Relaxed surfaces of SbLiTe2 (R-3m)

Miller indices refer to the conventional cell with roughly a = 4.3 Å, c = 21.1 Å. A slab's termination, or an adsorbate's site, needn't be the most stable one. Unless it was free, the lattice is the bulk crystal's, which may come from another functional.

A (0001) slab (4 Li, 4 Sb and 8 Te atoms), relaxed in r2SCAN+rVV10:
16
Lattice="4.2975 0 0 0 7.4434 0 0 0 28.325" pbc="T T F"
Li 0 7.426 7.822
Te 0 2.519 8.738
Te 2.149 6.154 8.81
Sb 2.149 1.252 10.376
Sb 0 4.991 10.854
Te 0 0.013 12.414
Te 2.149 3.712 12.488
Li 2.149 6.298 13.92
Li 0 2.386 14.405
Te 0 4.972 15.837
Te 2.149 1.227 15.911
Sb 2.149 3.693 17.471
Sb 0 7.432 17.949
Te 0 2.53 19.515
Te 2.149 6.165 19.587
Li 2.149 1.258 20.503

A (0001) slab (2 Li, 2 Sb and 4 Te atoms), relaxed in r2SCAN+rVV10 with the first 4 atoms held:
8
Lattice="4.2975 0 0 -2.1487 3.7217 0 0 0 26.6209" pbc="T T F"
Sb 2.149 1.241 10.651
Te 0 0 12.458
Li 0 2.481 14.163
Te 2.149 1.241 15.867
Li 0 0 7.739
Te 0 2.481 8.638
Sb 0 0 17.791
Te 0 2.481 19.473

A (10-14) slab (5 Li, 5 Sb and 10 Te atoms), relaxed in r2SCAN+rVV10:
20
Lattice="4.2975 0 0 0 8.5988 0 0 0 26.4972" pbc="T T F"
Te 0 4.421 7.172
Sb 2.149 2.024 7.274
Li 2.149 6.318 7.327
Te 0 8.584 7.255
Li 0 0.081 10.14
Te 2.149 2.16 10.102
Sb 0 4.43 10.076
Te 2.149 6.543 10.208
Te 0 0.058 13.158
Li 2.149 2.152 13.249
Sb 2.149 6.451 13.249
Te 0 4.246 13.339
Te 2.149 6.359 16.289
Te 2.149 2.144 16.395
Li 0 4.222 16.357
Sb 0 8.472 16.421
Sb 2.149 2.28 19.223
Te 0 4.318 19.243
Li 2.149 6.585 19.171
Te 0 8.481 19.326

A (10-17) slab (14 Li, 14 Sb and 28 Te atoms), relaxed in r2SCAN+rVV10 with the first 26 atoms held:
56
Lattice="8.5949 0 0 -2.1487 11.1682 0 0 0 30.6615" pbc="T T F"
Li 2.149 1.243 11.82
Li 6.446 1.243 11.82
Te 2.149 10.375 12.365
Te 6.446 10.375 12.365
Sb 0 8.274 12.991
Sb 4.297 8.274 12.991
Te 2.149 6.173 13.616
Te 6.446 6.173 13.616
Li 0 4.137 14.161
Li 4.297 4.137 14.161
Te 2.149 2.101 14.706
Te 6.446 2.101 14.706
Sb 0 0 15.331
Sb 4.297 0 15.331
Te 0 9.067 15.956
Te 4.297 9.067 15.956
Li 2.149 7.031 16.501
Li 6.446 7.031 16.501
Te 0 4.995 17.046
Te 4.297 4.995 17.046
Sb 2.149 2.894 17.671
Sb 6.446 2.894 17.671
Te 0 0.793 18.296
Te 4.297 0.793 18.296
Li 0 9.925 18.841
Li 4.297 9.925 18.841
Li 0.002 6.253 7.575
Te 2.172 4.662 7.673
Te 6.422 4.673 7.669
Sb -0.004 2.721 8.327
Sb 4.29 2.26 8.514
Te 2.145 0.431 8.997
Te 6.442 0.437 9.031
Li 6.43 9.673 9.635
Li 2.142 9.826 9.573
Te 4.299 7.594 10
Te -0.007 7.659 9.953
Sb 2.171 5.492 10.49
Sb 6.426 5.536 10.475
Te 0.006 3.34 11.103
Te 4.288 3.382 11.153
Te 6.456 7.786 19.508
Te 2.143 7.828 19.559
Sb 4.318 5.632 20.187
Sb -0.022 5.676 20.172
Te 2.156 3.509 20.709
Te 6.444 3.574 20.662
Li 4.314 1.495 21.027
Li 0.007 1.342 21.089
Te 4.301 10.731 21.63
Te 0.003 10.737 21.665
Sb 6.453 8.908 22.148
Sb 2.153 8.447 22.334
Te -0.023 6.506 22.988
Te 4.322 6.496 22.992
Li 2.146 4.915 23.086

A (01-15) slab (12 Li, 12 Sb and 24 Te atoms), relaxed in r2SCAN+rVV10 with the first 22 atoms held:
48
Lattice="8.5949 0 0 2.1487 9.3697 0 0 0 31.0164" pbc="T T F"
Te 2.149 7.439 12.056
Te 6.446 7.439 12.056
Sb 2.149 4.442 12.719
Sb 6.446 4.442 12.719
Te 2.149 1.445 13.382
Te 6.446 1.445 13.382
Li 4.297 7.895 14.113
Li 8.595 7.895 14.113
Te 4.297 4.975 14.845
Te 8.595 4.975 14.845
Sb 4.297 1.978 15.508
Sb 8.595 1.978 15.508
Te 2.149 8.351 16.171
Te 6.446 8.351 16.171
Li 2.149 5.431 16.903
Li 6.446 5.431 16.903
Te 2.149 2.511 17.634
Te 6.446 2.511 17.634
Sb 4.297 8.884 18.298
Sb 8.595 8.884 18.298
Te 4.297 5.887 18.961
Te 8.595 5.887 18.961
Sb 2.143 9.178 7.418
Te 6.454 6.14 7.819
Te 2.141 6.353 7.79
Li 6.454 3.511 8.759
Te 2.206 0.445 9.02
Li 2.133 3.239 8.954
Te 6.472 0.569 9.062
Sb 4.42 6.771 9.807
Sb 8.499 6.823 9.825
Te 4.281 3.85 10.572
Te 8.617 3.946 10.574
Li 8.646 0.754 10.965
Li 4.291 0.903 11.537
Li 8.602 3.053 19.479
Li 4.246 3.202 20.052
Te 4.275 0.01 20.442
Te 8.612 0.106 20.445
Sb 6.542 6.503 21.192
Sb 2.026 6.555 21.209
Te 6.42 3.387 21.955
Te 2.091 3.512 21.997
Li 2.165 0.718 22.062
Li 6.438 0.446 22.258
Te 4.305 6.973 23.226
Te 8.587 7.186 23.198
Sb 4.304 4.148 23.598
